Relaxed structures from a DFT study of one K atom on free-standing monolayer 1H-TaS2 with O in place of one S of the upper face

They can include metastable forms and reference structures, such as a clean host or a free molecule. Learned potentials proposed many of the starting structures, and made any amorphous part.

A slab (KOS31Ta16), relaxed in rev-vdW-DF2:
49
Lattice="13.3021 0 0 -6.6511 11.52 0 0 0 17" pbc="T T F"
S 0.01 -0.001 5.89
S 3.339 0.023 6.144
S 6.651 0.011 6.134
S 9.96 0.022 6.135
S 1.699 2.884 6.119
S 11.612 2.892 6.118
S 3.345 5.748 6.134
S 0.001 5.771 6.145
S 9.966 5.751 6.137
S -1.65 8.64 6.125
S 1.649 8.639 6.127
S 5.004 8.616 6.11
S 8.306 8.621 6.119
S 4.99 2.884 6.187
S 8.318 2.886 6.176
S 6.655 5.759 6.199
Ta 1.562 0.923 7.613
Ta 11.744 0.92 7.586
Ta 6.65 9.698 7.586
Ta 5.02 0.946 7.728
Ta 8.288 0.956 7.72
Ta 0.011 3.814 7.662
Ta 3.315 3.861 7.727
Ta 9.985 3.86 7.724
Ta -1.691 6.725 7.697
Ta 1.704 6.718 7.694
Ta 4.959 6.734 7.722
Ta 8.357 6.731 7.726
Ta -3.321 9.583 7.673
Ta -0.001 9.62 7.696
Ta 3.34 9.581 7.658
Ta 6.664 3.824 7.758
O 6.652 11.509 8.656
S 3.244 0.009 9.223
S 10.062 0.007 9.214
S 1.636 2.809 9.24
S 11.677 2.8 9.23
S 0.004 5.747 9.23
S 1.674 8.651 9.246
S 5.04 8.714 9.237
S 8.258 8.724 9.234
S 4.965 2.872 9.295
S 8.344 2.868 9.299
S -3.314 5.762 9.305
S 3.323 5.764 9.302
S 6.653 5.789 9.28
S -1.665 8.65 9.258
S 0.005 11.506 9.305
K 6.086 11.242 11.11

A slab (KOS31Ta16), relaxed in rev-vdW-DF2:
49
Lattice="13.3021 0 0 -6.6511 11.52 0 0 0 17" pbc="T T F"
K -0.053 2.186 5.708
S 6.649 11.517 7.908
S 3.317 0.032 8.116
S 6.653 0.025 8.118
S 9.964 0.036 8.114
S 1.696 2.885 8.124
S -0.013 5.769 8.115
S 3.342 5.766 8.111
S 6.641 5.772 8.144
S 9.966 5.768 8.125
S -1.668 8.637 8.108
S 1.656 8.648 8.135
S 4.999 8.622 8.097
S 8.292 8.636 8.143
S 4.987 2.891 8.185
S 8.309 2.888 8.157
S 11.602 2.886 8.169
Ta 1.574 0.916 9.647
Ta 6.605 9.691 9.64
Ta 4.995 0.93 9.712
Ta 11.715 0.873 9.659
Ta 8.301 0.961 9.711
Ta 0.032 3.858 9.691
Ta 3.303 3.894 9.723
Ta 6.677 3.875 9.734
Ta 9.937 3.892 9.732
Ta -1.679 6.725 9.689
Ta 1.684 6.689 9.682
Ta 4.973 6.728 9.703
Ta 8.316 6.697 9.711
Ta -3.313 9.62 9.671
Ta -0.028 9.632 9.681
Ta 3.37 9.619 9.658
O 0.026 0.008 10.634
S 3.253 0.018 11.233
S 10.02 0.017 11.233
S 1.649 2.82 11.233
S 11.657 2.829 11.204
S -0.009 5.773 11.243
S -1.673 8.649 11.246
S 1.669 8.658 11.207
S 5.02 8.685 11.238
S 8.271 8.707 11.207
S 6.654 -0.001 11.281
S 4.973 2.877 11.256
S 8.318 2.869 11.29
S -3.318 5.793 11.292
S 3.324 5.789 11.288
S 6.636 5.797 11.285

A slab (KOS31Ta16), relaxed in rev-vdW-DF2:
49
Lattice="13.3021 0 0 -6.6511 11.52 0 0 0 17" pbc="T T F"
K 11.459 1.1 5.692
S 0.019 0.007 7.928
S 3.334 0.029 8.137
S 6.668 0.02 8.141
S 1.696 2.882 8.117
S -3.317 5.767 8.142
S 0.005 5.774 8.144
S 3.354 5.765 8.124
S -1.647 8.644 8.126
S 5.017 8.633 8.117
S 9.976 0.027 8.164
S -1.668 2.892 8.178
S 5 2.891 8.181
S 8.336 2.884 8.172
S 6.66 5.774 8.168
S 8.309 8.644 8.153
S 1.671 8.652 8.155
Ta 1.596 0.945 9.654
Ta 5.011 0.945 9.724
Ta 11.758 0.895 9.69
Ta 8.294 0.968 9.743
Ta 0.061 3.846 9.699
Ta 3.308 3.878 9.718
Ta 6.68 3.856 9.74
Ta 9.967 3.887 9.746
Ta -1.664 6.735 9.709
Ta 1.705 6.698 9.702
Ta 4.975 6.734 9.717
Ta 8.344 6.714 9.726
Ta -3.296 9.613 9.691
Ta -0.011 9.625 9.707
Ta 3.378 9.591 9.695
Ta 6.633 9.696 9.661
O 0.046 0 10.654
S 3.268 0.018 11.243
S 10.038 0.02 11.238
S -1.628 2.84 11.228
S -5.014 8.707 11.234
S 1.679 8.655 11.241
S 1.666 2.825 11.258
S 4.981 2.884 11.269
S 8.336 2.881 11.303
S -3.304 5.789 11.308
S 0.008 5.768 11.256
S 3.34 5.774 11.297
S 6.654 5.793 11.283
S -1.658 8.652 11.274
S 5.047 8.685 11.26
S 0.005 11.518 11.304

A slab (KOS31Ta16), relaxed in rev-vdW-DF2:
49
Lattice="13.3021 0 0 -6.6511 11.52 0 0 0 17" pbc="T T F"
K -4.754 10.453 5.709
S 13.285 0.009 7.906
S 6.642 0.012 8.123
S 9.96 0.027 8.136
S 1.684 2.875 8.104
S 8.307 2.886 8.147
S 11.602 2.882 8.117
S -0.015 5.767 8.131
S 3.332 5.751 8.109
S 9.958 5.753 8.121
S -1.672 8.65 8.109
S 5.002 8.628 8.102
S 8.286 8.62 8.139
S 1.643 8.65 8.116
S 3.329 0.033 8.162
S 4.979 2.884 8.161
S 6.645 5.762 8.177
Ta 11.724 0.929 9.64
Ta 6.617 9.701 9.645
Ta 1.541 0.948 9.656
Ta 5.027 0.966 9.73
Ta 8.279 0.967 9.71
Ta 0.007 3.806 9.659
Ta 6.657 3.819 9.734
Ta 3.31 3.863 9.708
Ta 9.964 3.857 9.707
Ta -1.701 6.732 9.685
Ta 1.695 6.719 9.678
Ta 4.945 6.732 9.707
Ta 8.342 6.71 9.726
Ta -3.324 9.581 9.697
Ta -0.014 9.618 9.688
Ta 3.342 9.582 9.663
O 6.653 11.504 10.635
S 3.251 0.017 11.213
S 10.031 0.01 11.208
S 1.642 2.836 11.239
S 11.65 2.831 11.222
S -0.008 5.751 11.211
S 1.66 8.651 11.23
S 5.021 8.689 11.237
S 8.254 8.698 11.224
S 4.957 2.886 11.282
S 8.328 2.875 11.285
S -3.316 5.758 11.287
S 3.308 5.764 11.282
S 6.635 5.781 11.263
S -1.667 8.646 11.254
S 0.002 11.504 11.291

A slab (KOS31Ta16), relaxed in rev-vdW-DF2:
49
Lattice="13.3021 0 0 -6.6511 11.52 0 0 0 17" pbc="T T F"
S 13.297 0.001 5.892
S 3.334 0.022 6.129
S 6.65 0.014 6.134
S 9.957 0.024 6.139
S 1.69 2.888 6.107
S 11.606 2.885 6.133
S 3.341 5.75 6.136
S -0.006 5.771 6.141
S 9.962 5.752 6.135
S -1.654 8.637 6.118
S 1.649 8.641 6.136
S 4.995 8.614 6.107
S 8.298 8.621 6.124
S 4.984 2.887 6.186
S 8.311 2.882 6.178
S 6.644 5.759 6.193
Ta 1.563 0.929 7.587
Ta 11.739 0.907 7.614
Ta 6.632 9.7 7.587
Ta 5.008 0.943 7.719
Ta 8.288 0.952 7.726
Ta 0.015 3.818 7.664
Ta 3.3 3.859 7.725
Ta 9.973 3.863 7.726
Ta -1.692 6.725 7.694
Ta 1.695 6.708 7.695
Ta 4.954 6.736 7.725
Ta 8.342 6.721 7.72
Ta -3.319 9.59 7.661
Ta -0.014 9.621 7.694
Ta 3.347 9.589 7.667
Ta 6.657 3.831 7.756
O -6.642 11.512 8.657
S 3.234 0.006 9.22
S 10.052 0.01 9.224
S 1.625 2.797 9.241
S 11.667 2.811 9.227
S -0.007 5.748 9.234
S 1.667 8.652 9.241
S 5.041 8.716 9.242
S 8.262 8.717 9.225
S 4.96 2.87 9.288
S 8.335 2.869 9.3
S -3.319 5.767 9.301
S 3.319 5.762 9.303
S 6.647 5.789 9.283
S -1.675 8.649 9.255
S -0.006 11.509 9.302
K -6.079 11.205 11.108
